Relaxed point defects in Ag3TaTe4 (P-43m)

Each is one defect in a periodic cell, named by the atoms that it adds and removes. Nearby atoms may have rearranged, and its site needn't be the most stable one. Unless it was free, the lattice is the bulk crystal's, which may come from another functional.

One Ag vacancy (Ag23Ta8Te32), relaxed in r2SCAN:
63
Lattice="12.8936 0 0 0 12.8936 0 12.8936 12.8936 12.8936" pbc="T T T"
Ag 3.185 3.168 0.047
Ag 9.708 3.279 0.047
Ag 3.218 9.665 0.006
Ag 9.676 9.676 0.006
Te 8.12 1.661 1.661
Te 4.774 4.786 1.661
Te 8.126 8.115 1.672
Te 14.571 8.105 1.686
Te 4.767 11.226 1.672
Te 11.216 11.235 1.686
Te 14.446 1.783 1.783
Te 11.341 4.664 1.783
Ta 3.229 3.223 3.223
Ag 6.447 3.223 3.223
Ta 9.664 3.223 3.223
Ag 9.708 6.4 3.168
Ta 3.223 9.67 3.223
Ag 6.447 9.67 3.223
Ta 9.67 9.67 3.223
Ag 12.894 9.67 3.223
Ag 3.185 12.94 3.168
Ag 16.079 6.4 3.279
Ag 9.708 12.94 3.279
Te 14.446 4.664 4.664
Te 11.341 14.676 4.664
Te 8.12 4.786 4.786
Te 11.216 8.105 4.761
Te 17.661 8.115 4.775
Te 8.126 11.226 4.775
Te 14.571 11.235 4.761
Te 17.667 14.555 4.786
Ag 9.676 9.665 6.441
Ag 16.112 9.676 6.441
Ag 9.708 16.061 6.4
Ag 16.079 16.173 6.4
Te 8.121 8.118 8.118
Te 14.565 8.118 8.118
Te 11.223 11.223 8.118
Te 17.667 11.222 8.118
Te 8.126 14.566 8.115
Te 14.571 14.579 8.105
Te 11.216 17.655 8.105
Te 17.661 17.668 8.115
Ta 9.673 9.67 9.67
Ag 12.894 9.67 9.67
Ta 16.114 9.67 9.67
Ag 19.34 9.67 9.67
Ag 9.676 12.899 9.676
Ag 16.112 12.899 9.665
Ta 9.67 16.117 9.67
Ag 12.894 16.117 9.67
Ta 16.117 16.117 9.67
Ag 19.34 16.117 9.67
Ag 9.676 19.335 9.665
Ag 16.112 19.335 9.676
Te 14.565 11.223 11.223
Te 21.014 11.222 11.222
Te 17.661 14.566 11.226
Te 24.109 14.579 11.235
Te 14.571 17.655 11.235
Te 21.02 17.668 11.226
Te 11.223 21.011 11.223
Te 17.667 21.012 11.222
